Relaxed surfaces of YIr2Si2 (I4/mmm)

Miller indices refer to the conventional cell with roughly a = 4.0 Å, c = 10.0 Å. A slab's termination, or an adsorbate's site, needn't be the most stable one. Unless it was free, the lattice is the bulk crystal's, which may come from another functional.

A (001) slab (6 Ir, 6 Si and 3 Y atoms), relaxed in r2SCAN with the first 5 atoms held:
15
Lattice="4.0614 0 0 0 4.0614 0 0 0 28.9891" pbc="T T F"
Y 2.031 2.031 12.618
Si 0 0 13.832
Ir 2.031 0 15.102
Ir 0 2.031 15.102
Si 2.031 2.031 16.371
Y 0 0 7.92
Si 2.031 2.031 8.78
Ir 2.031 0 10.121
Ir 0 2.031 10.121
Si 0 0 11.437
Y 0 0 17.548
Si 2.031 2.031 18.809
Ir 2.031 0 20.002
Ir 0 2.031 20.002
Si 0 0 21.205

A (001) slab (12 Ir, 12 Si and 6 Y atoms), relaxed in r2SCAN:
30
Lattice="4.0614 0 0 0 8.1228 0 0 0 30.2036" pbc="T T F"
Y 0 8.121 8
Si 2.031 2.054 8.834
Si 2.031 6.072 8.845
Ir 0 2.028 10.141
Ir 2.031 0.004 10.193
Ir 2.031 4.061 10.155
Ir 0 6.098 10.15
Si 0 0.006 11.415
Si 0 4.059 11.372
Y 2.031 6.103 12.643
Y 2.031 2.021 12.653
Si 0 0.003 13.834
Si 0 4.059 13.82
Ir 2.031 0 15.11
Ir 0 2.032 15.112
Ir 2.031 4.061 15.092
Ir 0 6.093 15.093
Si 2.031 2.033 16.383
Si 2.031 6.089 16.37
Y 0 4.071 17.55
Y 0 8.112 17.56
Si 2.031 2.033 18.831
Si 2.031 6.086 18.789
Ir 0 2.031 20.049
Ir 0 6.088 20.01
Ir 2.031 4.064 20.062
Ir 2.031 8.117 20.053
Si 0 0.02 21.358
Si 0 4.038 21.37
Y 2.031 6.094 22.203

A (103) slab (12 Ir, 12 Si and 6 Y atoms), relaxed in r2SCAN:
30
Lattice="4.0614 0 0 -2.0307 7.8609 0 0 0 29.4168" pbc="T T F"
Ir 2.031 1.668 7.938
Si 0 7.1 7.934
Y 2.031 4.839 8.344
Si 0 2.474 8.547
Ir 2.031 7.848 8.928
Ir 0 6.304 10.258
Si 0 3.93 10.511
Y 2.031 1.611 10.829
Si 2.031 7.111 11.181
Ir 2.031 4.713 11.498
Ir 0 3.15 12.796
Si 0 0.775 13.081
Y 0 6.29 13.426
Si 2.031 3.943 13.766
Ir 2.031 1.567 14.073
Ir 2.031 7.844 15.344
Si 2.031 5.468 15.651
Y 0 3.121 15.991
Si 2.031 0.775 16.336
Ir 0 6.261 16.621
Ir 2.031 4.697 17.919
Si 2.031 2.299 18.236
Y 2.031 7.8 18.587
Si 0 5.481 18.906
Ir 0 3.107 19.158
Ir 2.031 1.562 20.489
Si 0 6.936 20.869
Y 2.031 4.572 21.073
Si 0 2.31 21.483
Ir 2.031 7.743 21.479

A (105) slab (24 Ir, 24 Si and 12 Y atoms), relaxed in r2SCAN:
60
Lattice="4.0614 0 0 0 22.6073 0 0 0 26.0097" pbc="T T F"
Y 0 0.186 7.934
Si 2.031 2.386 7.872
Si 0 13.753 7.98
Ir 0 16.095 8.339
Ir 2.031 4.747 8.397
Ir 0 2.889 9.02
Ir 2.031 14.251 9.038
Si 2.031 16.713 9.149
Si 0 5.411 9.152
Y 2.031 7.708 9.523
Si 0 9.989 9.602
Y 0 19 9.56
Si 2.031 21.273 9.567
Ir 0 12.379 9.894
Ir 2.031 1.073 9.957
Ir 2.031 10.542 10.762
Ir 0 21.862 10.8
Si 2.031 12.917 10.981
Si 0 1.645 11.057
Y 2.031 4.027 11.19
Y 0 15.367 11.194
Si 0 6.362 11.41
Si 2.031 17.693 11.418
Ir 0 8.737 11.684
Ir 2.031 20.07 11.69
Ir 2.031 6.907 12.535
Ir 0 18.223 12.551
Si 2.031 9.298 12.788
Si 0 20.612 12.848
Y 2.031 0.343 13.003
Y 0 11.68 13.007
Si 0 2.725 13.222
Si 2.031 14.018 13.162
Ir 0 5.115 13.475
Ir 2.031 16.407 13.458
Ir 2.031 3.285 14.326
Ir 0 14.56 14.319
Si 2.031 5.66 14.6
Si 0 16.937 14.592
Y 0 7.995 14.82
Y 2.031 19.262 14.816
Si 2.031 10.377 14.953
Si 0 21.713 15.029
Ir 0 1.481 15.248
Ir 2.031 12.767 15.21
Ir 0 10.949 16.053
Ir 2.031 22.25 16.116
Si 2.031 2.033 16.407
Si 0 13.356 16.443
Y 2.031 15.629 16.45
Y 0 4.314 16.487
Si 2.031 6.611 16.858
Si 0 17.916 16.86
Ir 2.031 9.133 16.989
Ir 0 20.378 16.971
Ir 0 7.275 17.612
Ir 2.031 18.534 17.67
Si 2.031 20.877 18.029
Si 0 9.637 18.138
Y 2.031 11.837 18.075

A (104) slab (20 Ir, 20 Si and 10 Y atoms), relaxed in r2SCAN with the first 15 atoms held:
50
Lattice="4.0614 0 0 0 19.043 0 0 0 25.942" pbc="T T F"
Ir 0 8.212 11.911
Si 0 10.607 11.935
Y 2.031 12.973 11.911
Si 0 15.339 11.888
Ir 0 17.734 11.911
Si 2.031 4.085 12.948
Y 0 1.719 12.971
Ir 2.031 6.48 12.971
Ir 2.031 16.001 12.971
Si 2.031 18.396 12.994
Ir 0 4.748 14.031
Y 2.031 9.508 14.031
Si 0 11.874 14.007
Ir 0 14.269 14.031
Si 0 7.142 14.054
Si 0 3.359 7.789
Ir 0 5.726 7.932
Si 2.031 6.405 8.683
Si 2.031 11.056 8.723
Ir 2.031 3.946 8.795
Y 0 8.761 8.827
Ir 2.031 13.454 9.04
Si 0 14.167 9.744
Si 0 18.796 9.738
Ir 0 2.161 9.819
Ir 0 11.657 9.809
Y 2.031 16.508 9.877
Y 0 5.232 10.844
Si 2.031 7.565 10.828
Ir 2.031 0.406 10.851
Si 2.031 2.791 10.855
Ir 2.031 9.946 10.9
Si 2.031 0.628 15.044
Ir 2.031 12.538 15.038
Ir 2.031 3.037 15.088
Si 2.031 14.919 15.118
Y 0 17.274 15.122
Y 2.031 6.014 16.042
Ir 0 1.297 16.087
Ir 0 10.836 16.135
Si 0 8.328 16.211
Si 0 3.734 16.256
Ir 2.031 9.048 16.912
Y 0 13.737 17.122
Si 2.031 11.445 17.22
Ir 2.031 18.606 17.178
Si 2.031 16.074 17.273
Y 2.031 2.352 18.02
Ir 0 16.805 17.959
Si 0 0.162 18.276
